Relaxed crystal structures

Al4GeAs2Se (I-4), relaxed in r2SCAN:
{"group": "I-4", "cell": {"a": 5.726, "c": 11.368}, "sites": [["As", "2a", 0, 0, 0], ["As", "2c", 0, 0.5, 0.25], ["Ge", "2d", 0, 0.5, 0.75], ["Se", "2b", 0, 0, 0.5], ["Al", "8g", 0.2461, 0.2406, 0.1307]]}

AlGe2Si2As (P3m1), relaxed in r2SCAN:
{"group": "P3m1", "cell": {"a": 3.949, "c": 9.734}, "sites": [["Al", "1a", 0, 0, 0], ["Ge", "1a", 0, 0, 0.2553], ["Si", "1b", "1/3", "2/3", 0.3374], ["Ge", "1b", "1/3", "2/3", 0.5844], ["Si", "1c", "2/3", "1/3", 0.6648], ["As", "1c", "2/3", "1/3", 0.9089]]}

AlGe2Si2As (P3m1), relaxed in r2SCAN:
{"group": "P3m1", "cell": {"a": 3.951, "c": 19.427}, "sites": [["Al", "1a", 0, 0, 0], ["Ge", "1a", 0, 0, 0.1278], ["Si", "1b", "1/3", "2/3", 0.1689], ["Ge", "1b", "1/3", "2/3", 0.2926], ["Si", "1c", "2/3", "1/3", 0.3332], ["Ge", "1c", "2/3", "1/3", 0.457], ["Si", "1a", 0, 0, 0.4977], ["Ge", "1a", 0, 0, 0.6215], ["Si", "1b", "1/3", "2/3", 0.6619], ["As", "1b", "1/3", "2/3", 0.7841], ["Al", "1c", "2/3", "1/3", 0.8294], ["As", "1c", "2/3", "1/3", 0.9538]]}

AlGe2Si2As (P3m1), relaxed in HSEsol:
{"group": "P3m1", "cell": {"a": 3.93, "c": 19.306}, "sites": [["Al", "1a", 0, 0, 0], ["Ge", "1a", 0, 0, 0.1281], ["Si", "1b", "1/3", "2/3", 0.1689], ["Ge", "1b", "1/3", "2/3", 0.2927], ["Si", "1c", "2/3", "1/3", 0.3332], ["Ge", "1c", "2/3", "1/3", 0.457], ["Si", "1a", 0, 0, 0.4975], ["Ge", "1a", 0, 0, 0.6214], ["Si", "1b", "1/3", "2/3", 0.6616], ["As", "1b", "1/3", "2/3", 0.7837], ["Al", "1c", "2/3", "1/3", 0.8292], ["As", "1c", "2/3", "1/3", 0.9537]]}

AlGe2Si2As (P3m1), relaxed in r2SCAN:
{"group": "P3m1", "cell": {"a": 3.952, "c": 29.11}, "sites": [["Al", "1a", 0, 0, 0], ["Ge", "1a", 0, 0, 0.0853], ["Si", "1b", "1/3", "2/3", 0.1127], ["Ge", "1b", "1/3", "2/3", 0.1953], ["Si", "1c", "2/3", "1/3", 0.2224], ["Ge", "1c", "2/3", "1/3", 0.305], ["Si", "1a", 0, 0, 0.3321], ["Ge", "1a", 0, 0, 0.4147], ["Si", "1b", "1/3", "2/3", 0.4418], ["Ge", "1b", "1/3", "2/3", 0.5244], ["Si", "1c", "2/3", "1/3", 0.5515], ["Ge", "1c", "2/3", "1/3", 0.6341], ["Si", "1a", 0, 0, 0.661], ["As", "1a", 0, 0, 0.7425], ["Al", "1b", "1/3", "2/3", 0.7727], ["As", "1b", "1/3", "2/3", 0.8557], ["Al", "1c", "2/3", "1/3", 0.8863], ["As", "1c", "2/3", "1/3", 0.9693]]}

AlGe2Si2As (Imm2), relaxed in r2SCAN:
{"group": "Imm2", "cell": {"a": 3.948, "b": 35.66, "c": 5.594}, "sites": [["Al", "2a", 0, 0, 0], ["As", "2b", 0, 0.5, 0.7539], ["Al", "4d", 0, 0.5581, -0.0139], ["As", "4d", 0, 0.0569, 0.7462], ["Si", "4d", 0, 0.1138, -0.0266], ["Ge", "4d", 0, 0.6131, 0.7188], ["Si", "4d", 0, 0.6684, -0.0381], ["Ge", "4d", 0, 0.1673, 0.71], ["Si", "4d", 0, 0.2221, -0.0367], ["Ge", "4d", 0, 0.7231, 0.7119]]}
